Relaxed surfaces of TeO (P42/mmc)

Miller indices refer to the conventional cell with roughly a = 3.6 Å, c = 5.5 Å. A slab's termination, or an adsorbate's site, needn't be the most stable one. Unless it was free, the lattice is the bulk crystal's, which may come from another functional.

A (201) slab (14 O and 14 Te atoms), relaxed in r2SCAN with the first 10 atoms held:
28
Lattice="3.6559 0 0 0 11.8428 0 0 0 25.996" pbc="T T F"
O 0 8.246 11.042
Te 1.828 9.586 11.477
O 0 10.925 11.911
Te 0 6.343 12.346
O 0 1.761 12.781
Te 1.828 3.1 13.215
O 0 4.439 13.65
Te 0 11.7 14.085
O 0 7.118 14.519
Te 1.828 8.457 14.954
Te 0 2.224 6.818
O 0 0.696 7.995
O 0 3.613 8.137
Te 1.828 10.978 8.338
O 0 9.759 8.593
Te 0 7.733 9.022
Te 1.828 4.662 9.194
O 0 5.706 10.075
Te 0 1.354 10.747
O 0 9.615 15.796
Te 0 4.282 16.205
O 0 0.35 16.493
Te 1.828 1.629 17.211
O 0 5.935 17.224
Te 0 10.412 17.63
O 0 2.955 17.709
Te 1.828 7.242 17.726
O 0 8.338 18.12

A (100) slab (16 O and 16 Te atoms), relaxed in r2SCAN with the first 14 atoms held:
32
Lattice="3.6559 0 0 0 11.2643 0 0 0 28.8836" pbc="T T F"
Te 1.828 0 12.614
O 0 1.408 12.614
O 0 4.224 12.614
Te 1.828 5.632 12.614
O 0 7.04 12.614
O 0 9.856 12.614
Te 0 2.816 14.442
Te 0 8.448 14.442
Te 1.828 0 16.27
O 0 1.408 16.27
O 0 4.224 16.27
Te 1.828 5.632 16.27
O 0 7.04 16.27
O 0 9.856 16.27
Te 0 2.816 6.53
O 0 1.366 7.686
O 0 4.266 7.686
Te 1.828 0.408 9.625
Te 1.828 5.224 9.625
O 0 6.33 9.899
O 0 10.567 9.899
Te 0 2.816 10.422
Te 0 8.448 10.92
Te 0 2.816 17.964
Te 0 8.448 18.462
O 0 0.698 18.985
O 0 4.934 18.985
Te 1.828 6.04 19.259
Te 1.828 10.857 19.259
O 0 6.998 21.198
O 0 9.898 21.198
Te 0 8.448 22.353

A (001) slab (12 O and 12 Te atoms), relaxed in r2SCAN with the first 10 atoms held:
24
Lattice="5.1702 0 0 0 5.1702 0 0 0 31.1565" pbc="T T F"
Te 3.878 1.293 12.762
Te 1.293 3.878 12.762
O 0 0 14.17
O 2.585 2.585 14.17
Te 1.293 1.293 15.578
Te 3.878 3.878 15.578
O 0 0 16.986
O 2.585 2.585 16.986
Te 3.878 1.293 18.394
Te 1.293 3.878 18.394
Te 3.878 1.293 7.294
O 4.914 0.256 8.605
O 2.841 2.329 8.605
Te 1.293 1.293 9.925
Te 3.878 3.878 9.925
O 4.975 0.195 11.325
O 2.78 2.39 11.325
O 2.39 2.78 19.831
O 0.195 4.975 19.831
Te 1.293 1.293 21.231
Te 3.878 3.878 21.231
O 2.329 2.841 22.552
O 0.256 4.914 22.552
Te 1.293 3.878 23.863

A (102) slab (28 O and 28 Te atoms), relaxed in r2SCAN with the first 30 atoms held:
56
Lattice="3.6559 0 0 0 18.459 0 0 0 29.8767" pbc="T T F"
O 0 1.4 11.592
Te 0 3.707 11.592
O 0 6.015 11.592
O 0 10.629 11.592
Te 0 12.937 11.592
O 0 15.244 11.592
Te 1.828 6.874 12.707
Te 1.828 16.103 12.707
Te 0 0.811 13.823
O 0 3.118 13.823
O 0 7.733 13.823
Te 0 10.04 13.823
O 0 12.348 13.823
O 0 16.963 13.823
Te 1.828 3.978 14.938
Te 1.828 13.207 14.938
O 0 0.222 16.054
O 0 4.837 16.054
Te 0 7.144 16.054
O 0 9.452 16.054
O 0 14.066 16.054
Te 0 16.374 16.054
Te 1.828 1.081 17.169
Te 1.828 10.311 17.169
O 0 1.941 18.285
Te 0 4.248 18.285
O 0 6.555 18.285
O 0 11.17 18.285
Te 0 13.477 18.285
O 0 15.785 18.285
O 0 1.172 7.842
Te 0 8.37 7.987
O 0 10.502 7.991
Te 0 5.319 8.093
Te 1.828 1.988 8.298
Te 1.828 11.637 8.605
O 0 3.884 9.489
O 0 12.875 9.545
Te 0 15.737 9.584
O 0 8.513 9.948
O 0 17.634 10.03
Te 1.828 0.33 10.797
Te 1.828 9.47 10.828
Te 1.828 16.944 19.049
Te 1.828 7.626 19.08
O 0 8.781 19.847
O 0 17.901 19.929
Te 0 10.677 20.293
O 0 13.539 20.332
O 0 4.072 20.388
Te 1.828 14.777 21.272
Te 1.828 5.967 21.578
Te 0 2.636 21.784
O 0 15.912 21.886
Te 0 18.044 21.889
O 0 6.783 22.035
